Relaxed structures from a DFT study of an O vacancy near the interface of SiO2 on 4H-SiC(11-20)

They can include metastable forms and reference structures, such as a clean host or a free molecule. Learned potentials proposed many of the starting structures, and made any amorphous part.

A periodic cell (C80H4O56Si106, charge -1, net moment 1 μB), relaxed in HSE06:
246
Lattice="10.6618 0 0 0 10.0772 0 0.455 0.5969 26.1351" pbc="T T T"
Si 2.795 0.153 0.638
C 2.814 2.076 0.6
C 8.128 2.076 0.638
Si 4.593 5.186 0.717
C 4.569 7.079 0.667
Si 6.384 7.623 0.676
C 6.419 9.527 0.652
Si 8.122 0.213 0.771
Si 1.009 2.634 0.785
Si 6.372 2.741 0.769
C 0.917 4.529 0.791
C 6.341 4.594 0.792
Si 9.883 5.34 0.762
C 10.049 7.213 0.759
C 1.076 9.508 0.768
Si 1.171 7.663 0.901
Si 0.126 0.163 2.241
Si 5.452 0.158 2.167
Si 3.704 2.672 2.187
Si 9.017 2.715 2.172
C 3.682 4.554 2.243
Si 3.729 7.708 2.248
C 3.675 9.615 2.207
C 0.122 2.048 2.286
C 5.459 2.042 2.261
C 9.024 4.611 2.275
Si 1.908 5.159 2.287
Si 7.247 5.217 2.273
C 7.277 7.103 2.258
Si 9.049 7.755 2.252
C 9.026 9.634 2.267
C 1.989 7.029 2.384
C 2.798 2.058 3.749
C 6.358 9.616 3.738
Si 2.805 0.166 3.751
Si 8.13 0.192 3.772
C 8.133 2.084 3.757
Si 1.018 2.677 3.8
Si 6.352 2.684 3.778
C 1.018 4.558 3.826
C 6.351 4.573 3.808
Si 4.582 5.197 3.774
Si 9.911 5.208 3.801
C 4.616 7.098 3.783
C 9.926 7.106 3.801
Si 1.042 7.715 3.828
Si 6.386 7.729 3.771
C 1.035 9.605 3.78
Si 0.136 0.167 5.311
Si 5.468 0.169 5.284
C 0.13 2.057 5.337
C 5.465 2.061 5.322
Si 3.689 2.683 5.29
Si 9.016 2.692 5.302
C 3.691 4.574 5.32
C 9.021 4.579 5.336
Si 1.918 5.202 5.335
Si 7.245 5.207 5.324
C 7.259 7.104 5.323
Si 3.706 7.723 5.306
Si 9.03 7.73 5.319
C 3.694 9.612 5.3
C 9.019 9.621 5.315
C 1.93 7.097 5.357
Si 2.803 0.169 6.833
Si 8.131 0.173 6.842
C 2.798 2.063 6.837
Si 4.584 5.206 6.847
C 4.592 7.101 6.846
Si 6.366 7.728 6.842
C 6.355 9.617 6.837
C 8.128 2.067 6.851
Si 1.021 2.686 6.861
Si 6.352 2.688 6.85
C 1.027 4.575 6.875
C 6.358 4.577 6.866
Si 9.914 5.21 6.856
C 9.921 7.106 6.861
Si 1.035 7.727 6.868
C 1.026 9.616 6.856
C 5.461 2.066 8.395
C 10.791 2.068 8.409
Si 3.684 2.687 8.37
Si 9.016 2.692 8.384
C 3.695 4.577 8.39
C 9.026 4.581 8.393
Si 1.921 5.209 8.399
Si 7.251 5.211 8.388
C 1.926 7.105 8.402
C 7.257 7.106 8.383
Si 3.701 7.727 8.371
Si 9.031 7.731 8.384
C 3.689 9.615 8.378
C 9.019 9.62 8.385
Si 5.465 10.249 8.371
Si 10.795 10.251 8.387
C 2.79 2.062 9.902
C 8.121 2.069 9.925
Si 1.016 2.693 9.945
Si 6.346 2.691 9.931
C 1.034 4.581 9.942
C 6.364 4.58 9.931
Si 4.589 5.208 9.919
Si 9.921 5.213 9.915
C 4.598 7.101 9.899
C 9.929 7.108 9.92
Si 1.038 7.734 9.927
Si 6.372 7.731 9.909
C 1.017 9.626 9.931
C 6.35 9.621 9.916
Si 2.795 10.246 9.91
Si 8.127 10.252 9.912
Si 3.67 2.685 11.427
C 7.286 7.11 11.439
Si 3.71 7.718 11.422
C 9.011 9.628 11.45
Si 5.446 10.258 11.445
C 5.446 2.072 11.476
C 10.775 2.086 11.51
Si 9.005 2.697 11.456
C 3.701 4.568 11.458
C 9.039 4.585 11.45
Si 1.935 5.215 11.47
Si 7.262 5.213 11.456
C 1.936 7.109 11.458
Si 9.056 7.741 11.451
C 3.682 9.609 11.451
Si 10.786 10.264 11.466
C 2.736 2.042 12.908
C 4.656 7.043 12.894
Si 6.389 7.747 12.944
C 8.085 2.055 12.988
Si 6.332 2.695 13.027
C 1.086 4.63 13.044
C 6.383 4.578 13.012
Si 4.602 5.166 12.998
Si 9.955 5.24 12.958
C 9.961 7.122 12.995
Si 1.08 7.752 13.004
C 1.003 9.628 13.002
C 6.308 9.638 12.979
Si 2.769 10.24 12.98
Si 8.087 10.235 12.976
Si 1.018 2.731 13.056
Si 3.572 2.606 14.426
Si 8.979 2.743 14.429
Si 3.865 7.693 14.388
C 9.04 4.623 14.465
Si 7.288 5.312 14.485
C 2.083 7.218 14.525
C 7.266 7.172 14.492
Si 9.026 7.711 14.513
C 3.717 9.535 14.477
C 8.991 9.567 14.457
Si 10.699 10.228 14.498
C 10.722 2.05 14.586
C 5.359 2.053 14.555
C 3.729 4.508 14.584
Si 1.998 5.338 14.588
Si 5.447 10.233 14.562
H 8.498 9.942 15.361
H 2.882 2.095 15.626
O 4.766 7.284 15.724
O 6.436 5.018 15.846
O 0.964 5.072 15.813
O 9.705 6.935 15.836
O 0.565 9.477 15.848
O 3.061 9.491 15.784
O 6.203 9.484 15.816
O 5.48 2.7 15.852
Si 10.02 5.329 15.895
O 0.331 2.449 15.974
O 8.454 2.359 15.951
Si 4.996 4.287 15.984
Si 6.301 7.84 15.962
Si 1.788 8.422 15.951
Si 9.682 2.83 16.928
O 9.604 4.448 17.199
O 1.66 7.636 17.343
O 4.38 4.603 17.426
O 6.945 7.523 17.417
O 9.672 2.106 18.331
Si 1.705 7.829 18.945
Si 7.154 8.135 18.919
Si 4.547 4.312 19.001
O 8.584 8.903 18.998
O 3.272 8.097 19.226
O 5.837 9.049 19.153
O 3.973 2.864 19.323
O 0.595 8.946 19.326
O 6.102 4.353 19.399
O 3.742 10.486 19.605
O 1.378 6.508 19.827
Si 9.318 2.165 19.905
O 3.725 5.386 19.852
Si 4.389 9.06 19.866
Si 9.819 9.25 20.012
O 7.774 2.516 20.15
O 7.195 7.062 20.11
Si 3.307 1.771 20.276
O 1.716 1.999 20.287
O 9.68 0.71 20.442
O 10.188 3.253 20.709
Si 6.868 3.73 20.686
Si 2.456 5.744 20.78
Si 0.994 3.011 21.324
O 1.765 4.426 21.378
O 7.715 4.902 21.383
O 9.753 8.481 21.414
O 4.558 8.699 21.425
Si 7.159 6.4 21.59
O 3.738 1.779 21.823
O 5.811 3.241 21.774
O 3.003 6.652 22.002
O 5.631 6.414 22.123
Si 4.387 7.41 22.392
Si 5.008 2.213 22.709
O 8.089 7.109 22.683
O 0.992 2.349 22.8
Si 8.993 8.43 22.84
O 5.91 0.943 23.048
O 8.032 9.677 23.15
O 4.383 7.909 23.915
Si 7.215 0.721 23.992
O 8.04 2.107 24.018
O 10.132 8.313 23.983
O 4.516 2.931 24.05
O 10 3.776 24.084
Si 0.811 3.155 24.197
O 2.197 4.024 24.366
Si 8.576 3.422 24.873
Si 3.612 3.675 25.146
Si 7.705 5.72 25.314
Si 3.971 8.35 25.406
Si 10.276 8.978 25.444
O 6.492 10.465 25.43
O 3.869 9.988 25.503
O 4.286 5.097 25.556
O 7.566 7.487 25.553
O 0.959 9.938 25.566
O 9.151 10.135 25.57
O 0.758 2.447 25.654
H 6.064 2.873 25.737
O 9.363 5.654 25.658
O 2.483 7.742 25.728
H 1.903 5.517 26.056

A periodic cell (C80H4O56Si106, charge -2), relaxed in HSE06:
246
Lattice="10.6618 0 0 0 10.0772 0 0.455 0.5969 26.1351" pbc="T T T"
Si 2.792 0.148 0.644
C 2.808 2.063 0.618
C 8.13 2.055 0.648
Si 6.232 2.663 0.587
Si 4.596 5.174 0.715
Si 9.865 5.331 0.737
C 4.569 7.073 0.673
Si 6.393 7.61 0.69
C 6.414 9.51 0.653
Si 8.113 0.214 0.769
Si 1.005 2.617 0.796
C 0.902 4.516 0.786
C 6.328 4.584 0.802
C 10.05 7.203 0.769
C 1.073 9.496 0.775
Si 1.169 7.653 0.904
Si 0.118 0.158 2.241
Si 5.446 0.163 2.159
Si 3.716 2.653 2.191
Si 8.991 2.699 2.153
C 3.676 4.541 2.245
Si 3.728 7.699 2.248
C 3.67 9.601 2.211
C 0.116 2.038 2.3
C 5.448 2.025 2.284
C 9.014 4.599 2.259
Si 1.902 5.143 2.28
Si 7.233 5.193 2.261
C 7.278 7.09 2.278
Si 9.042 7.745 2.255
C 9.021 9.622 2.27
C 1.987 7.015 2.387
Si 2.803 0.159 3.749
C 6.353 9.606 3.741
Si 8.122 0.183 3.767
C 2.791 2.049 3.761
C 8.129 2.072 3.762
Si 1.014 2.664 3.801
Si 6.344 2.668 3.756
C 1.012 4.547 3.826
C 6.347 4.559 3.809
Si 4.58 5.183 3.767
Si 9.902 5.194 3.783
C 4.614 7.086 3.787
C 9.924 7.093 3.805
Si 1.038 7.703 3.825
Si 6.384 7.721 3.772
C 1.031 9.593 3.784
Si 0.132 0.156 5.308
Si 5.467 0.165 5.278
C 0.124 2.046 5.344
C 5.465 2.053 5.336
Si 3.692 2.671 5.287
Si 9.01 2.679 5.295
C 3.688 4.563 5.322
C 9.017 4.567 5.332
Si 1.915 5.191 5.328
Si 7.239 5.194 5.315
C 7.256 7.092 5.331
Si 3.704 7.713 5.301
Si 9.026 7.719 5.315
C 3.692 9.602 5.303
C 9.015 9.61 5.318
C 1.928 7.086 5.359
Si 2.801 0.16 6.829
Si 8.128 0.164 6.838
C 2.795 2.054 6.844
Si 6.348 2.677 6.85
Si 4.582 5.196 6.842
Si 9.911 5.199 6.847
C 4.59 7.092 6.849
Si 6.364 7.719 6.84
C 6.353 9.608 6.841
C 8.126 2.057 6.856
Si 1.018 2.676 6.858
C 1.024 4.565 6.876
C 6.355 4.567 6.869
C 9.919 7.095 6.863
Si 1.033 7.718 6.863
C 1.024 9.606 6.86
C 5.459 2.057 8.404
C 10.788 2.059 8.414
Si 3.683 2.678 8.368
Si 9.013 2.683 8.38
C 3.693 4.568 8.393
C 9.024 4.572 8.393
Si 1.919 5.2 8.393
Si 7.248 5.202 8.383
C 1.925 7.096 8.404
C 7.255 7.097 8.388
Si 3.7 7.718 8.367
Si 9.029 7.722 8.38
C 3.688 9.607 8.381
C 9.017 9.611 8.388
Si 5.463 10.241 8.368
Si 10.793 10.242 8.383
C 2.788 2.054 9.907
C 8.12 2.061 9.93
Si 1.015 2.685 9.943
Si 6.344 2.683 9.931
C 1.032 4.573 9.944
C 6.363 4.572 9.934
Si 4.588 5.199 9.916
Si 9.92 5.205 9.91
C 4.596 7.093 9.901
C 9.928 7.1 9.922
Si 1.037 7.725 9.923
Si 6.371 7.724 9.906
C 1.016 9.617 9.933
C 6.349 9.613 9.919
Si 2.794 10.238 9.907
Si 8.125 10.243 9.91
Si 3.669 2.678 11.427
C 7.286 7.103 11.441
Si 3.709 7.711 11.419
Si 9.056 7.734 11.448
Si 5.445 10.25 11.443
C 5.444 2.065 11.482
C 10.773 2.079 11.513
Si 9.003 2.689 11.455
C 3.7 4.561 11.46
C 9.038 4.578 11.451
Si 1.934 5.208 11.467
Si 7.26 5.206 11.453
C 1.935 7.102 11.459
C 3.681 9.601 11.453
C 9.01 9.621 11.452
Si 10.785 10.257 11.464
C 2.735 2.036 12.911
C 4.655 7.036 12.895
Si 6.388 7.741 12.942
C 8.084 2.048 12.992
Si 6.33 2.688 13.028
C 1.085 4.623 13.044
C 6.382 4.572 13.013
Si 4.601 5.159 12.996
Si 9.954 5.232 12.956
C 9.961 7.115 12.995
Si 1.08 7.745 13.002
C 1.002 9.621 13.003
C 6.307 9.631 12.979
Si 2.768 10.233 12.979
Si 8.086 10.228 12.975
Si 1.017 2.724 13.054
Si 3.571 2.6 14.426
Si 8.979 2.736 14.431
Si 3.865 7.688 14.388
C 9.039 4.617 14.465
Si 7.287 5.307 14.484
C 2.083 7.212 14.526
C 7.266 7.167 14.493
Si 9.025 7.705 14.51
C 3.716 9.529 14.476
C 8.991 9.561 14.457
Si 10.7 10.222 14.497
C 5.358 2.048 14.556
C 10.722 2.044 14.586
C 3.729 4.502 14.585
Si 1.997 5.331 14.585
Si 5.445 10.229 14.559
H 8.499 9.936 15.361
H 2.884 2.092 15.629
O 4.768 7.282 15.725
O 6.435 5.012 15.846
O 0.964 5.068 15.812
O 9.704 6.93 15.835
O 0.566 9.471 15.847
O 3.06 9.486 15.784
O 6.203 9.483 15.814
O 5.48 2.694 15.854
Si 10.02 5.324 15.893
O 0.334 2.445 15.973
O 8.458 2.354 15.956
Si 4.995 4.281 15.986
Si 6.303 7.84 15.961
Si 1.788 8.415 15.952
Si 9.688 2.826 16.931
O 9.604 4.445 17.197
O 1.66 7.628 17.342
O 4.379 4.6 17.426
O 6.954 7.532 17.412
O 9.688 2.108 18.335
Si 1.708 7.83 18.946
Si 7.165 8.138 18.919
Si 4.545 4.312 19.004
O 8.588 8.919 18.997
O 3.275 8.106 19.215
O 5.841 9.039 19.164
O 3.958 2.871 19.324
O 0.597 8.948 19.315
O 6.103 4.342 19.392
O 3.749 10.496 19.58
O 3.73 5.396 19.845
O 1.385 6.511 19.829
Si 9.331 2.172 19.912
Si 4.387 9.069 19.866
Si 9.826 9.256 20.017
O 7.784 2.52 20.136
O 7.23 7.047 20.086
Si 3.309 1.768 20.282
O 1.718 1.993 20.3
O 9.692 0.716 20.442
O 10.201 3.26 20.711
Si 6.865 3.72 20.686
Si 2.463 5.744 20.784
Si 1.002 3.007 21.345
O 1.779 4.423 21.372
O 7.707 4.895 21.379
O 9.774 8.486 21.413
O 4.529 8.725 21.428
Si 7.174 6.402 21.577
O 3.754 1.758 21.82
O 5.807 3.224 21.761
O 3.01 6.657 21.999
O 5.637 6.453 22.075
Si 4.388 7.428 22.395
Si 5.018 2.199 22.722
O 8.129 7.088 22.655
O 0.997 2.346 22.81
Si 9.007 8.423 22.845
O 5.922 0.93 23.042
O 8.02 9.646 23.135
O 4.385 7.911 23.916
Si 7.22 0.696 24.004
O 8.081 2.05 24.018
O 4.517 2.931 24.038
O 10.147 8.311 23.981
O 9.999 3.741 24.128
Si 0.811 3.138 24.228
H 6.775 5.743 24.207
O 2.211 3.986 24.391
Si 8.541 3.377 24.929
Si 3.646 3.655 25.176
Si 7.687 5.681 25.366
Si 3.976 8.346 25.417
O 6.485 10.382 25.414
Si 10.269 8.962 25.456
O 3.858 9.982 25.504
O 4.248 5.119 25.56
O 9.365 5.716 25.6
O 7.596 7.477 25.593
O 0.955 9.92 25.574
O 9.141 10.108 25.576
O 0.771 2.408 25.673
O 2.486 7.734 25.73
H 1.9 5.491 26.054

A periodic cell (C80H4O56Si106, charge -2), relaxed in HSE06:
246
Lattice="10.6618 0 0 0 10.0772 0 0.455 0.5969 26.1351" pbc="T T T"
Si 2.794 0.14 0.641
C 2.811 2.062 0.599
C 8.135 2.056 0.65
Si 4.603 5.174 0.717
C 4.577 7.069 0.668
Si 6.396 7.619 0.689
C 6.418 9.522 0.66
Si 8.123 0.203 0.786
Si 1.005 2.621 0.791
Si 6.383 2.735 0.766
C 0.915 4.517 0.789
C 6.349 4.581 0.787
Si 9.874 5.319 0.762
C 10.048 7.194 0.76
C 1.076 9.492 0.769
Si 1.17 7.647 0.905
Si 0.128 0.148 2.245
Si 5.451 0.154 2.167
Si 3.705 2.662 2.187
Si 9.01 2.701 2.176
C 3.684 4.545 2.241
C 3.675 9.602 2.206
C 0.12 2.033 2.287
C 5.456 2.033 2.26
C 9.028 4.598 2.281
Si 1.908 5.144 2.287
Si 7.247 5.196 2.272
C 7.281 7.087 2.269
Si 3.731 7.696 2.251
Si 9.053 7.737 2.259
C 9.034 9.612 2.268
C 1.99 7.015 2.387
C 2.796 2.046 3.747
C 6.36 9.605 3.737
Si 2.807 0.155 3.753
Si 8.132 0.182 3.768
C 8.13 2.074 3.756
Si 1.018 2.666 3.799
Si 6.352 2.679 3.774
C 1.021 4.545 3.825
C 6.35 4.567 3.81
Si 4.585 5.188 3.774
Si 9.915 5.198 3.807
C 4.618 7.088 3.786
C 9.931 7.093 3.81
Si 1.045 7.703 3.834
Si 6.389 7.718 3.778
C 1.038 9.594 3.783
Si 0.135 0.158 5.31
Si 5.469 0.158 5.282
C 0.125 2.047 5.334
C 5.462 2.05 5.318
Si 3.687 2.673 5.286
Si 9.01 2.683 5.301
C 3.691 4.563 5.319
C 9.023 4.569 5.338
Si 1.917 5.19 5.336
Si 7.245 5.196 5.323
C 7.263 7.094 5.331
Si 3.709 7.713 5.308
Si 9.032 7.721 5.324
C 3.696 9.602 5.299
C 9.018 9.611 5.315
C 1.934 7.086 5.362
Si 2.803 0.16 6.83
Si 8.13 0.162 6.843
C 2.794 2.053 6.833
C 8.125 2.053 6.849
Si 6.351 2.678 6.843
Si 4.587 5.197 6.846
C 4.595 7.091 6.85
Si 6.369 7.72 6.845
C 6.356 9.608 6.838
Si 1.018 2.678 6.858
C 1.028 4.565 6.874
C 6.359 4.565 6.864
Si 9.917 5.201 6.854
C 9.924 7.095 6.866
Si 1.036 7.718 6.872
C 1.026 9.606 6.856
C 5.456 2.057 8.39
C 10.785 2.056 8.404
Si 3.679 2.679 8.364
Si 9.011 2.682 8.378
C 3.696 4.567 8.388
C 9.024 4.57 8.392
Si 1.92 5.196 8.396
Si 7.249 5.199 8.387
C 1.928 7.093 8.406
C 7.258 7.095 8.389
Si 3.702 7.717 8.371
Si 9.034 7.722 8.386
C 3.688 9.605 8.377
C 9.019 9.609 8.385
Si 5.464 10.241 8.367
Si 10.793 10.239 8.385
C 2.784 2.051 9.897
C 8.116 2.06 9.921
Si 1.013 2.684 9.935
Si 6.343 2.683 9.924
C 1.031 4.57 9.94
C 6.362 4.57 9.93
Si 4.589 5.198 9.914
Si 9.92 5.204 9.914
C 4.597 7.091 9.902
C 9.929 7.098 9.926
Si 1.037 7.725 9.925
Si 6.37 7.723 9.91
C 1.016 9.616 9.932
C 6.348 9.612 9.915
Si 2.792 10.236 9.908
Si 8.124 10.244 9.906
Si 3.664 2.676 11.418
Si 8.999 2.688 11.449
C 9.036 4.575 11.449
C 7.285 7.099 11.442
Si 3.71 7.71 11.419
C 3.679 9.599 11.45
C 9.007 9.618 11.448
Si 5.442 10.245 11.442
C 5.44 2.062 11.471
C 10.768 2.077 11.504
C 3.695 4.558 11.455
Si 1.929 5.206 11.466
Si 7.258 5.203 11.452
C 1.935 7.099 11.46
Si 9.054 7.732 11.45
Si 10.783 10.256 11.46
C 2.73 2.033 12.903
C 4.653 7.032 12.895
Si 6.386 7.739 12.939
C 8.078 2.045 12.984
Si 1.012 2.723 13.047
Si 6.325 2.685 13.018
C 1.08 4.62 13.042
C 6.375 4.568 13.009
Si 4.596 5.157 12.991
Si 9.951 5.231 12.951
C 9.958 7.112 12.997
Si 1.077 7.743 13
C 0.999 9.618 13.001
C 6.305 9.628 12.979
Si 2.765 10.231 12.973
Si 8.082 10.224 12.973
Si 3.566 2.597 14.418
Si 8.972 2.734 14.422
Si 3.862 7.684 14.385
C 5.352 2.044 14.549
C 9.033 4.614 14.462
Si 7.282 5.303 14.48
C 2.079 7.209 14.526
C 7.262 7.163 14.493
Si 9.021 7.703 14.509
C 3.712 9.525 14.475
C 8.986 9.558 14.456
Si 10.695 10.218 14.493
C 10.716 2.04 14.58
C 3.723 4.498 14.582
Si 1.992 5.327 14.581
Si 5.442 10.225 14.555
H 8.495 9.935 15.359
H 2.879 2.087 15.621
O 4.761 7.277 15.726
O 5.477 2.69 15.848
O 6.429 5.01 15.844
O 0.958 5.066 15.81
O 9.698 6.927 15.837
O 0.561 9.472 15.847
O 3.057 9.483 15.785
O 6.196 9.477 15.815
O 8.45 2.351 15.948
Si 10.014 5.321 15.888
Si 1.783 8.414 15.945
O 0.328 2.44 15.969
Si 4.99 4.276 15.976
Si 6.296 7.833 15.956
Si 9.679 2.823 16.92
O 9.6 4.44 17.195
O 1.657 7.631 17.341
O 4.376 4.59 17.422
O 6.941 7.52 17.415
O 9.672 2.1 18.325
Si 1.702 7.826 18.94
Si 7.15 8.123 18.918
Si 4.542 4.306 18.997
O 8.581 8.891 19.005
O 3.269 8.097 19.224
O 5.837 9.042 19.157
O 3.961 2.862 19.328
O 0.593 8.943 19.321
O 6.096 4.341 19.398
O 3.747 10.484 19.605
O 3.722 5.385 19.843
O 1.376 6.506 19.824
Si 9.318 2.162 19.898
Si 4.388 9.055 19.868
Si 9.819 9.245 20.015
O 7.774 2.514 20.141
O 7.186 7.044 20.101
Si 3.306 1.764 20.282
O 1.713 1.985 20.294
O 9.676 0.707 20.435
O 10.189 3.248 20.7
Si 6.864 3.722 20.686
Si 2.454 5.739 20.775
Si 0.991 3.003 21.326
O 1.765 4.418 21.366
O 7.711 4.895 21.378
O 9.77 8.484 21.419
O 4.549 8.694 21.426
Si 7.153 6.393 21.59
O 3.74 1.769 21.827
O 5.809 3.225 21.769
O 2.998 6.646 21.998
O 5.622 6.407 22.11
Si 4.383 7.404 22.395
Si 5.01 2.203 22.718
O 8.085 7.122 22.661
O 0.985 2.346 22.799
Si 8.996 8.433 22.843
O 5.911 0.933 23.053
O 8.039 9.684 23.14
O 4.377 7.901 23.914
Si 7.218 0.714 24.003
O 8.033 2.103 24.021
O 4.511 2.929 24.047
O 10.129 8.306 23.986
O 9.99 3.76 24.087
Si 0.803 3.148 24.204
O 2.194 4.013 24.36
Si 8.567 3.413 24.896
Si 3.606 3.666 25.153
Si 7.679 5.725 25.284
Si 3.976 8.339 25.414
O 6.493 10.438 25.429
Si 10.264 8.965 25.456
O 3.867 9.977 25.5
O 4.278 5.087 25.56
O 7.597 7.51 25.565
O 0.953 9.921 25.568
O 9.147 10.132 25.572
O 0.759 2.434 25.654
O 9.348 5.621 25.665
O 2.487 7.729 25.73
H 6.06 2.835 25.755
H 1.903 5.504 26.056
